Relaxed point defects in DyIn3O6 (I212121)

Each is one defect in a periodic cell, named by the atoms that it adds and removes. Nearby atoms may have rearranged, and its site needn't be the most stable one. Unless it was free, the lattice is the bulk crystal's, which may come from another functional.

O in place of one In atom (Dy8In23O49, charge -5), loosely relaxed in r2SCAN:
80
Lattice="0 10.2672 0 0 0 -10.2683 -10.2902 0 0" pbc="T T T"
In -7.658 4.781 -10.246
Dy -2.482 5.524 -10.233
Dy -7.742 9.866 -10.174
In -2.585 0.292 -10.128
In -5.074 2.595 -9.855
In -10.184 7.702 -9.861
O -1.476 8.899 -9.462
O -6.706 1.259 -9.155
O -1.284 1.72 -9.17
O -3.998 9.278 -9.191
O -3.521 3.96 -9.138
O -8.664 6.26 -9.121
O -9.147 3.535 -9.04
O -3.982 6.646 -9.034
O -6.396 8.484 -9.042
O -6.4 4.003 -8.671
O -8.996 9.016 -8.657
O -1.143 6.257 -8.635
O -3.967 1.433 -8.478
In -2.585 8.012 -7.871
Dy -5.38 10.173 -7.801
In -7.691 2.558 -7.686
In -2.46 2.554 -7.657
In -9.901 5.124 -7.698
Dy -4.775 5.155 -7.674
In -7.754 7.675 -7.639
O -1.145 4.033 -6.722
O -8.952 1.253 -6.649
O -6.406 6.253 -6.648
O -3.896 9.217 -6.534
O -6.171 1.644 -6.306
O -4.003 3.6 -6.279
O -9.156 6.674 -6.316
O -1.266 8.547 -6.283
O -8.659 3.965 -6.232
O -3.563 6.42 -6.238
O -6.682 8.985 -6.228
O -1.685 1.425 -6.014
In -10.246 2.507 -5.507
In -5.08 7.722 -5.458
Dy -7.666 0.371 -5.168
In -2.471 9.946 -5.173
Dy -2.52 4.821 -5.137
In -7.666 5.478 -5.102
In -10.274 7.747 -4.868
In -5.081 2.57 -4.75
O -1.494 6.395 -3.997
O -8.66 8.995 -4.03
O -3.547 1.223 -3.942
O -1.058 3.538 -3.902
O -6.673 3.934 -3.946
O -6.181 6.701 -3.899
O -3.994 8.677 -3.928
O -9.107 1.631 -3.849
O -8.936 6.276 -3.566
O -1.179 9.162 -3.596
O -6.307 1.164 -3.463
O -3.885 4.008 -3.456
In -4.718 0.002 -2.566
Dy -0.234 5.125 -2.566
In -7.609 7.691 -2.564
In -2.492 7.731 -2.624
In -2.538 2.532 -2.507
In -7.643 2.571 -2.492
In -5.429 5.174 -2.501
Dy -9.915 10.265 -2.543
O -1.221 1.134 -1.599
O -3.871 6.345 -1.596
O -6.264 9.128 -1.584
O -8.945 3.997 -1.529
O -3.373 9.139 -1.392
O -0.996 6.717 -1.253
O -9.085 8.625 -1.265
O -6.182 3.566 -1.17
O -8.692 1.27 -1.073
O -4.004 1.588 -1.14
O -1.521 3.894 -1.139
O -6.67 6.337 -1.112
In -0.011 2.533 -0.29
In -4.929 7.896 -0.246

O in place of one In atom (Dy8In23O49, charge +2, atomic moments summing to 2.6 μB), loosely relaxed in r2SCAN:
80
Lattice="0 10.2672 0 0 0 -10.2683 -10.2902 0 0" pbc="T T T"
Dy -2.574 5.461 -10.263
Dy -7.717 9.939 -10.262
In -5.146 2.566 -9.93
In -10.289 7.7 -9.845
O -6.717 1.289 -9.179
O -3.576 3.844 -9.181
O -1.118 1.558 -9.119
O -9.172 3.576 -9.117
O -8.695 6.38 -9.137
O -1.594 9.019 -9.137
O -4.006 6.745 -9.038
O -6.281 8.656 -9.038
O -3.884 1.098 -8.747
O -6.407 4.034 -8.747
O -1.196 6.242 -8.589
O -9.094 9.154 -8.59
In -2.584 2.505 -7.769
In -7.708 2.628 -7.767
Dy -5.458 0.003 -7.701
In -0.447 0.026 -7.712
In -9.841 5.108 -7.711
Dy -4.833 5.131 -7.702
In -7.722 7.691 -7.656
In -2.566 7.709 -7.655
O -8.981 1.023 -6.967
O -1.306 4.107 -6.964
O -6.397 6.302 -6.681
O -3.892 9.099 -6.681
O -1.727 1.145 -6.375
O -6.268 1.625 -6.363
O -4.021 3.51 -6.364
O -8.56 3.99 -6.372
O -9.176 6.699 -6.337
O -1.112 8.701 -6.339
O -3.552 6.366 -6.212
O -6.737 9.034 -6.212
In -5.144 7.701 -5.465
Dy -7.737 0.358 -5.177
Dy -2.553 4.775 -5.177
In -7.682 5.485 -5.126
In -2.608 9.918 -5.127
In -5.145 2.567 -4.804
In 0.001 7.701 -4.819
O -10.281 2.575 -4.749
O -3.603 1.206 -3.99
O -9.427 1.809 -3.952
O -0.86 3.323 -3.951
O -6.686 3.929 -3.99
O -1.523 6.307 -3.989
O -8.766 9.095 -3.99
O -6.232 6.708 -3.92
O -4.058 8.694 -3.92
O -8.976 6.333 -3.586
O -1.314 9.068 -3.588
O -6.442 1.168 -3.52
O -3.847 3.966 -3.519
In -5.454 5.169 -2.584
In -7.67 7.713 -2.595
In -2.62 7.688 -2.597
In -4.838 10.232 -2.585
Dy -0.222 5.247 -2.479
Dy -10.069 10.152 -2.479
In -2.723 2.495 -2.445
In -7.568 2.638 -2.446
O -1.333 1.125 -1.573
O -8.957 4.008 -1.572
O -3.92 6.276 -1.619
O -6.37 9.125 -1.619
O -8.721 1.262 -1.238
O -4.127 1.505 -1.206
O -6.163 3.628 -1.207
O -1.568 3.87 -1.239
O -1.093 6.766 -1.168
O -9.196 8.636 -1.168
O -6.712 6.376 -1.133
O -3.578 9.026 -1.134
In 0.001 2.566 -0.369
In -5.145 7.701 -0.331
In -2.607 0.297 -0.004
In -7.683 4.837 -0.004

O in place of one In atom (Dy8In23O49, charge -2, atomic moments summing to 0.9 μB), loosely relaxed in r2SCAN:
80
Lattice="0 10.2672 0 0 0 -10.2683 -10.2902 0 0" pbc="T T T"
In -7.709 4.783 -10.251
In -2.591 0.302 -10.247
Dy -2.54 5.461 -10.228
Dy -7.739 9.881 -10.228
In -5.19 2.532 -9.926
In -10.274 7.701 -9.912
O -6.706 1.237 -9.159
O -3.646 3.838 -9.241
O -1.122 1.554 -9.128
O -9.209 3.559 -9.098
O -8.68 6.317 -9.127
O -1.596 9.062 -9.138
O -4.007 6.722 -9.034
O -6.255 8.618 -9.024
O -3.903 1.096 -8.733
O -6.434 3.977 -8.719
O -1.151 6.368 -8.698
O -9.115 9.036 -8.662
In -2.55 2.5 -7.758
In -0.359 0.043 -7.674
In -7.795 2.561 -7.729
In -9.952 5.078 -7.684
Dy -4.828 5.086 -7.694
In -2.53 7.711 -7.669
Dy -5.483 10.26 -7.655
In -7.754 7.661 -7.642
O -1.498 4.206 -7.157
O -8.911 0.95 -6.973
O -6.398 6.259 -6.688
O -3.891 9.074 -6.696
O -1.776 1.071 -6.445
O -8.56 4.028 -6.414
O -6.245 1.626 -6.338
O -4.042 3.493 -6.342
O -9.202 6.69 -6.32
O -1.093 8.653 -6.339
O -3.558 6.36 -6.231
O -6.725 8.983 -6.209
In -5.143 7.678 -5.479
Dy -2.444 4.722 -5.275
Dy -7.829 0.439 -5.162
In -2.563 9.918 -5.161
In -7.715 5.452 -5.133
In -5.119 2.542 -4.771
In -10.286 7.694 -4.791
O -0.149 4.179 -4.698
O -3.522 1.195 -3.968
O -6.681 3.924 -3.996
O -1.573 6.355 -4.007
O -8.737 9.004 -4.033
O -0.999 3.366 -3.92
O -6.215 6.686 -3.912
O -4.038 8.677 -3.929
O -9.054 1.542 -3.734
O -1.289 9.107 -3.584
O -6.279 1.152 -3.511
O -3.855 3.951 -3.508
O -8.957 6.304 -3.546
Dy -9.984 0.015 -2.566
In -5.469 5.113 -2.575
Dy -0.239 5.158 -2.551
In -7.67 7.704 -2.608
In -2.59 7.684 -2.608
In -4.8 10.214 -2.591
In -7.683 2.551 -2.534
In -2.725 2.5 -2.428
O -1.339 1.124 -1.577
O -3.923 6.251 -1.606
O -6.344 9.095 -1.606
O -8.989 3.999 -1.544
O -4.114 1.488 -1.185
O -6.238 3.552 -1.226
O -1.581 3.856 -1.186
O -1.1 6.74 -1.236
O -9.156 8.623 -1.235
O -6.707 6.331 -1.126
O -3.562 9.008 -1.132
O -8.746 1.24 -1.016
In -0.007 2.55 -0.343
In -5.141 7.669 -0.336

O in place of one In atom (Dy8In23O49, charge -4, atomic moments summing to 0.9 μB), loosely relaxed in r2SCAN:
80
Lattice="0 10.2672 0 0 0 -10.2683 -10.2902 0 0" pbc="T T T"
In -2.589 0.339 -10.151
In -7.662 4.8 -10.244
Dy -2.495 5.496 -10.229
Dy -7.719 9.897 -10.207
In -5.078 2.595 -9.872
In -10.238 7.746 -9.851
O -1.546 8.988 -9.3
O -6.679 1.269 -9.162
O -1.244 1.727 -9.166
O -4.038 9.146 -9.171
O -3.523 3.918 -9.127
O -8.671 6.297 -9.13
O -4.011 6.595 -9.05
O -9.143 3.571 -9.048
O -6.329 8.55 -9.029
O -6.404 4 -8.681
O -8.976 9.021 -8.686
O -3.897 1.349 -8.562
O -1.158 6.293 -8.634
In -2.597 7.899 -7.768
Dy -5.373 10.218 -7.753
In -2.444 2.533 -7.662
In -7.708 2.56 -7.7
In -9.897 5.145 -7.698
Dy -4.789 5.124 -7.669
In -7.748 7.685 -7.639
O -8.953 1.248 -6.67
O -1.138 4.044 -6.738
O -6.402 6.269 -6.656
O -3.888 9.21 -6.529
O -6.162 1.642 -6.32
O -3.987 3.575 -6.295
O -9.142 6.684 -6.318
O -1.247 8.535 -6.258
O -8.655 3.965 -6.241
O -3.562 6.417 -6.246
O -6.685 8.994 -6.232
O -1.688 1.435 -6.004
In -10.241 2.511 -5.522
In -5.091 7.726 -5.448
Dy -7.681 0.381 -5.174
In -2.454 9.951 -5.171
Dy -2.503 4.806 -5.141
In -7.67 5.478 -5.109
In -5.07 2.559 -4.753
In -10.266 7.742 -4.849
O -6.666 3.936 -3.963
O -1.502 6.393 -3.984
O -8.656 9.002 -4.021
O -3.539 1.207 -3.943
O -9.105 1.645 -3.856
O -1.041 3.546 -3.901
O -6.192 6.7 -3.897
O -3.996 8.672 -3.912
O -8.944 6.282 -3.565
O -1.188 9.16 -3.576
O -6.304 1.164 -3.471
O -3.882 3.995 -3.474
Dy -9.923 0.014 -2.552
Dy -0.248 5.138 -2.556
In -7.63 7.697 -2.567
In -2.496 7.738 -2.615
In -4.716 10.266 -2.569
In -2.527 2.528 -2.532
In -7.641 2.586 -2.508
In -5.427 5.16 -2.524
O -1.236 1.127 -1.585
O -3.861 6.315 -1.615
O -6.269 9.125 -1.586
O -8.943 4.012 -1.533
O -9.11 8.642 -1.252
O -3.39 9.123 -1.342
O -4.011 1.586 -1.158
O -6.185 3.584 -1.179
O -1.018 6.746 -1.216
O -8.682 1.283 -1.083
O -1.524 3.891 -1.145
O -6.648 6.36 -1.105
In -10.287 2.545 -0.291
In -4.965 7.799 -0.315

Dy in place of one O atom (Dy9In24O47, charge +1), loosely relaxed in r2SCAN:
80
Lattice="0 10.2672 0 0 0 -10.2683 -10.2902 0 0" pbc="T T T"
Dy -2.533 5.429 -10.266
In -2.58 0.36 -10.243
In -7.731 4.778 -10.228
In -5.153 2.626 -9.845
In -10.233 7.68 -9.836
O -6.748 1.282 -9.184
O -1.586 9.029 -9.235
O -3.551 3.899 -9.109
O -8.656 6.35 -9.119
O -1.111 1.562 -9.049
O -9.202 3.563 -9.05
O -3.973 6.698 -9.019
O -6.33 8.705 -9.021
O -3.877 1.188 -8.728
O -6.433 4.016 -8.679
O -1.17 6.257 -8.662
O -9.092 9.14 -8.662
In -0.358 0.016 -7.726
Dy -5.484 0.081 -7.724
In -7.764 2.587 -7.722
In -2.543 2.559 -7.711
In -9.936 5.11 -7.693
In -2.469 7.71 -7.728
Dy -4.818 5.112 -7.649
In -7.771 7.69 -7.649
O -3.783 9.219 -6.912
O -9.102 1.149 -6.765
O -1.206 3.989 -6.743
O -6.378 6.328 -6.656
O -6.29 1.637 -6.356
O -3.463 6.38 -6.363
O -9.182 6.675 -6.368
O -1.077 8.712 -6.41
O -6.777 9.067 -6.365
O -1.603 1.22 -6.273
O -4.015 3.51 -6.328
O -8.701 3.917 -6.265
In -5.039 7.839 -5.678
In -0.011 2.561 -5.535
Dy -7.744 0.323 -5.153
In -7.694 5.46 -5.163
In -2.611 9.937 -5.227
Dy -2.571 4.825 -5.126
In -0.006 7.693 -4.887
In -5.167 2.568 -4.813
O -3.644 1.117 -3.972
O -1.14 3.475 -3.952
O -6.747 3.891 -4.018
O -1.542 6.438 -3.966
O -8.749 8.958 -4.016
O -9.205 1.633 -3.941
O -6.345 6.571 -3.778
O -9.054 6.188 -3.651
O -1.285 9.225 -3.712
O -6.432 1.213 -3.511
O -3.946 3.93 -3.509
Dy -4.927 7.82 -2.86
Dy -9.986 0.052 -2.613
In -2.529 2.524 -2.59
In -7.792 2.609 -2.574
Dy -0.289 5.024 -2.614
In -5.529 4.893 -2.486
In -7.959 7.553 -2.506
In -4.922 0.445 -2.334
In -2.049 7.831 -2.325
O -6.379 9.059 -1.759
O -3.902 6.299 -1.686
O -1.308 1.078 -1.555
O -8.997 4.019 -1.53
O -3.714 9.091 -1.251
O -6.316 3.473 -1.164
O -9.251 8.667 -1.227
O -8.757 1.269 -1.131
O -3.954 1.774 -1.117
O -1.556 3.823 -1.127
O -6.656 6.35 -1.079
O -0.891 6.589 -1.134
In -0.01 2.552 -0.305
In -5.196 7.649 -0.061
Dy -7.762 9.935 -0.014

Dy in place of one O atom (Dy9In24O47, charge +3), loosely relaxed in r2SCAN:
80
Lattice="0 10.2672 0 0 0 -10.2683 -10.2902 0 0" pbc="T T T"
Dy -2.51 5.6 -10.259
Dy -7.616 9.933 -10.263
In -5.102 2.634 -9.938
In -10.228 7.764 -9.879
O -6.631 1.311 -9.226
O -3.49 3.909 -9.201
O -8.648 6.408 -9.192
O -1.515 9.11 -9.166
O -1.046 1.594 -9.089
O -9.125 3.603 -9.075
O -3.992 6.793 -9.073
O -6.206 8.675 -9.068
O -6.348 4.064 -8.836
O -3.787 1.173 -8.704
O -1.142 6.345 -8.683
O -9.019 9.196 -8.614
In -7.593 2.619 -7.852
Dy -5.405 0.023 -7.753
In -9.887 5.22 -7.838
In -2.504 7.725 -7.758
In -0.28 0.065 -7.689
In -2.463 2.588 -7.732
Dy -4.771 5.161 -7.745
In -7.673 7.715 -7.721
O -9 1.323 -6.763
O -3.898 9.041 -6.826
O -1.043 4.046 -6.741
O -6.378 6.288 -6.736
O -6.203 1.6 -6.423
O -3.936 3.534 -6.38
O -9.141 6.658 -6.385
O -1.067 8.7 -6.404
O -3.513 6.409 -6.29
O -6.693 9.015 -6.238
O -1.544 1.213 -6.147
Dy -9.741 2.981 -5.535
In -5.141 7.657 -5.519
In -2.684 9.729 -5.334
Dy -2.515 4.837 -5.176
In -7.674 5.559 -5.193
Dy -7.693 0.349 -5.148
In -5.125 2.545 -4.891
In -10.224 7.734 -4.872
O -7.612 3.537 -4.597
O -3.46 1.255 -3.998
In -1.309 1.41 -3.96
O -1.521 6.499 -4.041
O -6.192 6.553 -3.958
O -4.046 8.701 -3.99
O -8.675 8.992 -3.975
O -9.422 1.439 -3.923
O -1.09 3.547 -3.912
O -1.281 9.376 -3.667
O -6.306 1.237 -3.562
O -4.093 4.016 -3.596
O -8.96 6.303 -3.615
In -4.765 0.024 -2.611
In -7.725 2.596 -2.568
In -7.601 7.65 -2.609
In -2.541 7.809 -2.624
In -5.407 5.252 -2.474
Dy -0.261 5.255 -2.55
Dy -9.864 10.048 -2.393
In -2.91 2.896 -2.212
O -1.296 1.257 -1.73
O -3.837 6.35 -1.652
O -6.288 9.134 -1.684
O -8.998 4.021 -1.57
O -6.206 3.609 -1.363
O -1.057 6.887 -1.255
O -8.711 1.244 -1.151
O -4.086 1.564 -1.175
O -3.503 9.123 -1.184
O -1.528 3.973 -1.101
O -6.633 6.397 -1.117
O -8.994 8.541 -1.148
In -10.244 2.599 -0.366
In -5.071 7.772 -0.368
In -7.681 4.853 -0.06
In -2.531 0.371 -0.003

Dy in place of one O atom (Dy9In24O47, charge +5), loosely relaxed in r2SCAN:
80
Lattice="0 10.2672 0 0 0 -10.2683 -10.2902 0 0" pbc="T T T"
Dy -7.617 9.898 -10.267
In -5.08 2.63 -9.945
In -10.249 7.791 -9.89
O -6.574 1.263 -9.288
O -3.504 3.916 -9.206
O -8.676 6.396 -9.19
O -1.516 9.137 -9.158
O -1.029 1.609 -9.08
O -4.013 6.793 -9.071
O -6.217 8.649 -9.063
O -9.109 3.601 -8.968
O -6.377 4.014 -8.782
O -3.771 1.174 -8.701
O -1.189 6.388 -8.719
O -9.017 9.174 -8.587
In -7.571 2.482 -7.936
In -9.982 5.251 -7.915
In -2.525 7.742 -7.77
Dy -5.387 10.261 -7.769
In -0.278 0.066 -7.69
In -2.455 2.589 -7.741
Dy -4.778 5.159 -7.743
In -7.676 7.678 -7.719
O -8.973 1.367 -6.791
O -1.019 4.078 -6.75
O -3.884 9.052 -6.813
O -6.4 6.255 -6.706
O -6.199 1.606 -6.446
O -3.903 3.529 -6.388
O -9.163 6.486 -6.37
O -1.036 8.68 -6.408
O -3.527 6.415 -6.292
O -6.701 8.994 -6.245
O -1.5 1.218 -6.125
Dy -9.78 2.982 -5.515
In -5.128 7.667 -5.512
In -2.652 9.712 -5.334
Dy -7.693 0.35 -5.161
Dy -2.518 4.86 -5.17
In -7.638 5.637 -5.105
In -5.05 2.506 -4.923
In -10.216 7.707 -4.877
O -7.759 3.605 -4.718
O -3.457 1.25 -4.006
O -1.512 6.505 -4.034
O -4.043 8.726 -3.991
O -8.678 8.98 -3.999
O -9.426 1.438 -3.934
In -1.317 1.385 -3.928
O -1.118 3.524 -3.9
O -6.155 6.581 -3.917
O -1.275 9.392 -3.668
O -6.317 1.304 -3.588
O -4.105 4.009 -3.598
O -8.955 6.318 -3.578
In -4.765 0.043 -2.609
In -7.743 2.602 -2.575
In -7.592 7.664 -2.589
In -2.544 7.827 -2.625
Dy -0.263 5.266 -2.528
In -5.396 5.251 -2.449
Dy -9.855 10.04 -2.396
In -2.889 2.913 -2.219
O -1.285 1.26 -1.721
O -3.837 6.366 -1.666
O -6.289 9.153 -1.697
O -8.995 4.014 -1.533
O -6.223 3.612 -1.362
O -1.067 6.902 -1.258
O -4.073 1.585 -1.194
O -3.508 9.138 -1.183
O -8.706 1.248 -1.145
O -1.515 3.975 -1.082
O -6.632 6.397 -1.098
O -8.999 8.534 -1.148
In -10.237 2.597 -0.352
In -5.068 7.785 -0.371
In -2.529 0.383 -0.011
In -7.665 4.851 -0.036
Dy -2.543 5.612 -0.012

Dy in place of one O atom (Dy9In24O47, charge -1), loosely relaxed in r2SCAN:
80
Lattice="0 10.2672 0 0 0 -10.2683 -10.2902 0 0" pbc="T T T"
Dy -2.543 5.536 -10.264
In -2.535 0.349 -10.206
In -5.078 2.633 -9.994
In -0.008 7.76 -9.909
O -6.559 1.253 -9.367
O -9.391 3.877 -9.232
O -3.563 3.903 -9.188
O -8.693 6.463 -9.188
O -4.025 6.758 -9.053
O -6.216 8.684 -9.072
O -1.557 9.095 -9.103
O -1.045 1.584 -8.984
O -6.414 4.099 -8.907
O -3.852 1.158 -8.717
O -1.194 6.375 -8.665
O -9.068 9.188 -8.686
In -7.897 2.576 -8.227
In -2.589 2.587 -7.771
In -7.723 7.738 -7.755
Dy -5.466 0.069 -7.696
Dy -4.878 5.122 -7.726
In -9.974 5.213 -7.656
In -2.572 7.757 -7.696
In -0.274 0.012 -7.587
O -1.435 4.191 -6.874
O -6.393 6.358 -6.8
O -3.891 9.151 -6.716
O -9.257 6.897 -6.431
O -9.027 0.577 -6.275
O -1.754 1.21 -6.313
O -4.089 3.513 -6.342
O -3.585 6.418 -6.285
O -1.175 8.707 -6.323
O -6.629 8.92 -6.312
O -6.148 1.465 -6.122
In -0.335 2.637 -5.571
In -5.116 7.662 -5.498
Dy -7.884 2.708 -5.408
In -7.827 5.575 -5.301
Dy -2.652 4.842 -5.124
In -2.605 9.892 -5.145
Dy -7.55 10.195 -4.921
In -0.066 7.724 -4.799
In -4.946 2.465 -4.676
O -6.649 3.786 -3.964
O -1.595 6.414 -4.022
O -6.307 6.672 -3.989
O -3.451 1.157 -3.912
O -4.052 8.669 -3.921
O -8.807 8.884 -3.886
O -1.285 3.517 -3.843
O -8.895 1.583 -3.728
O -9.061 6.284 -3.597
O -1.296 9.179 -3.557
O -3.946 3.984 -3.471
O -6.237 1.12 -3.388
Dy -0.305 5.105 -2.597
In -5.509 5.155 -2.628
In -2.567 7.732 -2.58
Dy -9.976 0.047 -2.542
In -2.6 2.562 -2.461
In -7.751 7.595 -2.548
In -4.727 10.219 -2.508
In -7.57 2.494 -2.312
O -6.341 9.057 -1.673
O -8.969 3.998 -1.621
O -3.941 6.302 -1.647
O -1.271 1.143 -1.496
O -4.001 1.551 -1.189
O -6.177 3.637 -1.238
O -6.7 6.366 -1.16
O -1.088 6.764 -1.246
O -9.188 8.674 -1.224
O -1.58 3.899 -1.093
O -3.521 9.049 -1.087
O -8.762 1.283 -0.952
In -5.125 7.698 -0.361
In -0.059 2.602 -0.321
In -7.767 4.916 -0.07
Dy -7.685 9.874 -0.033

Dy in place of one O atom (Dy9In24O47, charge +2, atomic moments summing to 0.7 μB), loosely relaxed in r2SCAN:
80
Lattice="0 10.2672 0 0 0 -10.2683 -10.2902 0 0" pbc="T T T"
Dy -7.776 9.949 -10.256
In -2.567 0.367 -10.242
In -7.723 4.781 -10.237
Dy -2.514 5.422 -10.24
In -5.153 2.611 -9.852
In -10.245 7.686 -9.832
O -6.733 1.278 -9.175
O -1.603 9.029 -9.219
O -9.196 3.567 -9.058
O -3.559 3.883 -9.119
O -8.657 6.354 -9.139
O -1.105 1.564 -9.049
O -3.968 6.692 -9.009
O -6.33 8.708 -9.009
O -3.868 1.159 -8.717
O -6.433 4.012 -8.692
O -1.174 6.271 -8.646
O -9.102 9.134 -8.649
In -0.361 0.023 -7.723
Dy -5.478 0.075 -7.7
In -7.766 2.585 -7.731
In -2.538 2.553 -7.717
In -9.938 5.106 -7.708
Dy -4.821 5.09 -7.654
In -7.782 7.687 -7.653
In -2.484 7.714 -7.696
O -9.101 1.15 -6.769
O -1.208 3.991 -6.752
O -3.804 9.198 -6.818
O -6.411 6.292 -6.692
O -6.295 1.639 -6.356
O -9.196 6.673 -6.376
O -1.082 8.723 -6.393
O -1.595 1.225 -6.271
O -4.008 3.502 -6.331
O -8.711 3.908 -6.279
O -3.504 6.389 -6.328
O -6.769 9.04 -6.332
In -5.102 7.772 -5.703
In -0.009 2.566 -5.534
Dy -7.749 0.334 -5.156
In -7.719 5.445 -5.185
In -2.59 9.956 -5.213
Dy -2.567 4.813 -5.132
In -0.004 7.692 -4.888
In -5.168 2.572 -4.82
O -3.625 1.136 -3.977
O -6.745 3.914 -4.021
O -1.54 6.436 -3.969
O -8.758 8.962 -4.013
O -9.201 1.637 -3.94
O -1.131 3.484 -3.948
O -6.314 6.628 -3.877
O -9.044 6.187 -3.654
O -1.3 9.21 -3.674
O -6.425 1.225 -3.514
O -3.938 3.924 -3.506
Dy -4.959 7.822 -2.822
Dy -9.981 0.063 -2.607
In -2.521 2.528 -2.582
In -7.787 2.617 -2.576
Dy -0.289 5.027 -2.606
In -5.518 4.896 -2.512
In -7.973 7.569 -2.516
In -4.904 0.446 -2.366
In -2.078 7.797 -2.356
O -3.873 6.321 -1.695
O -6.36 9.087 -1.718
O -1.301 1.085 -1.552
O -8.992 4.025 -1.531
O -3.657 9.069 -1.305
O -6.299 3.484 -1.173
O -9.248 8.673 -1.217
O -8.748 1.276 -1.13
O -3.955 1.743 -1.116
O -1.552 3.829 -1.124
O -6.637 6.359 -1.14
O -0.92 6.615 -1.137
In -0.004 2.556 -0.302
In -5.197 7.643 -0.033

Dy in place of one O atom (Dy9In24O47, charge +4, atomic moments summing to 0.7 μB), loosely relaxed in r2SCAN:
80
Lattice="0 10.2672 0 0 0 -10.2683 -10.2902 0 0" pbc="T T T"
Dy -7.616 9.916 -10.265
In -5.09 2.632 -9.947
In -10.239 7.78 -9.888
O -6.598 1.284 -9.26
O -3.499 3.914 -9.206
O -8.664 6.4 -9.191
O -1.516 9.125 -9.162
O -1.035 1.601 -9.083
O -4.006 6.792 -9.071
O -6.212 8.661 -9.065
O -9.115 3.602 -9.009
O -6.364 4.036 -8.804
O -3.779 1.173 -8.705
O -1.171 6.374 -8.705
O -9.017 9.181 -8.601
In -7.578 2.539 -7.897
In -9.947 5.241 -7.884
Dy -5.395 0.007 -7.762
In -2.518 7.736 -7.766
In -0.277 0.063 -7.69
In -2.456 2.589 -7.741
Dy -4.775 5.159 -7.744
In -7.675 7.693 -7.718
O -8.98 1.337 -6.782
O -3.891 9.047 -6.819
O -1.033 4.072 -6.746
O -6.394 6.264 -6.716
O -6.198 1.608 -6.433
O -3.911 3.53 -6.388
O -9.155 6.559 -6.376
O -1.05 8.688 -6.406
O -3.523 6.413 -6.291
O -6.698 9.003 -6.243
O -1.515 1.219 -6.136
Dy -9.776 2.97 -5.532
In -5.136 7.662 -5.513
In -2.665 9.718 -5.334
Dy -7.692 0.351 -5.153
Dy -2.516 4.854 -5.171
In -7.658 5.607 -5.135
In -5.054 2.506 -4.911
In -10.219 7.723 -4.873
O -7.756 3.582 -4.669
O -3.458 1.238 -4.012
O -1.514 6.501 -4.037
O -4.045 8.712 -3.99
O -8.672 8.987 -3.987
O -9.43 1.43 -3.934
In -1.316 1.393 -3.939
O -1.113 3.533 -3.9
O -6.171 6.567 -3.933
O -1.276 9.38 -3.666
O -6.31 1.285 -3.581
O -4.097 4.009 -3.599
O -8.958 6.32 -3.588
In -4.766 0.036 -2.611
In -7.739 2.607 -2.582
In -7.593 7.66 -2.595
In -2.542 7.819 -2.625
In -5.398 5.248 -2.459
Dy -0.259 5.26 -2.538
Dy -9.857 10.045 -2.395
In -2.887 2.915 -2.21
O -1.289 1.26 -1.723
O -3.834 6.358 -1.661
O -6.289 9.148 -1.69
O -8.996 4.019 -1.544
O -6.218 3.611 -1.362
O -1.061 6.895 -1.258
O -8.706 1.248 -1.152
O -4.074 1.579 -1.191
O -3.506 9.131 -1.184
O -1.509 3.978 -1.08
O -6.63 6.399 -1.104
O -8.994 8.539 -1.148
In -10.234 2.598 -0.353
In -5.069 7.78 -0.37
In -2.53 0.378 -0.009
In -7.67 4.852 -0.045
Dy -2.529 5.608 -0.003

In in place of one O atom (Dy8In25O47, charge +1), loosely relaxed in r2SCAN:
80
Lattice="0 10.2672 0 0 0 -10.2683 -10.2902 0 0" pbc="T T T"
In -2.53 0.387 -10.238
In -7.726 4.771 -10.249
In -5.149 2.603 -9.88
In -10.252 7.705 -9.86
O -6.713 1.251 -9.182
O -3.548 3.898 -9.154
O -8.703 6.345 -9.157
O -1.576 9.05 -9.173
O -1.082 1.586 -9.056
O -9.181 3.559 -9.062
O -6.27 8.671 -9.053
O -4.009 6.736 -9.047
O -3.842 1.168 -8.695
O -6.421 3.983 -8.708
O -1.211 6.271 -8.668
O -9.067 9.155 -8.691
In -0.32 0.032 -7.736
Dy -5.444 0.052 -7.728
In -7.747 2.566 -7.738
In -2.521 2.587 -7.73
In -9.95 5.114 -7.726
Dy -4.812 5.081 -7.713
In -7.788 7.676 -7.718
In -2.503 7.736 -7.704
O -9.069 1.138 -6.757
O -1.209 4.02 -6.742
O -6.45 6.237 -6.737
O -3.841 9.179 -6.655
O -6.256 1.606 -6.363
O -9.194 6.681 -6.388
O -1.08 8.739 -6.393
O -6.762 9.005 -6.352
O -1.55 1.268 -6.294
O -4.004 3.525 -6.341
O -8.705 3.903 -6.296
O -3.542 6.4 -6.337
In -5.196 7.671 -5.789
In -10.269 2.587 -5.523
In -7.741 5.429 -5.179
In -2.506 10.028 -5.219
Dy -7.718 0.327 -5.148
Dy -2.569 4.835 -5.121
In -10.28 7.701 -4.882
In -5.15 2.578 -4.813
O -3.597 1.135 -3.984
O -6.737 3.909 -4.034
O -1.549 6.462 -3.972
O -8.734 8.968 -4.023
O -9.17 1.628 -3.942
O -1.12 3.511 -3.946
O -6.294 6.633 -3.859
O -9.033 6.207 -3.652
O -1.297 9.233 -3.671
O -6.379 1.196 -3.504
O -3.938 3.96 -3.504
In -4.783 7.994 -3.202
Dy -9.956 0.05 -2.6
In -7.746 2.607 -2.574
In -2.521 2.563 -2.576
Dy -0.286 5.068 -2.601
In -5.535 4.99 -2.526
In -7.872 7.566 -2.537
In -4.849 0.375 -2.356
In -2.158 7.85 -2.362
O -3.978 6.442 -1.76
O -6.271 8.988 -1.771
O -1.264 1.132 -1.567
O -8.999 4.005 -1.555
O -6.275 3.502 -1.199
O -0.974 6.667 -1.162
O -9.198 8.654 -1.243
O -3.583 9.125 -1.168
O -8.708 1.257 -1.136
O -3.939 1.745 -1.129
O -1.553 3.876 -1.12
O -6.715 6.314 -1.106
In -10.274 2.567 -0.328
In -5.171 7.667 -0.235
Dy -2.557 5.477 -0.01
Dy -7.713 9.913 -0.031
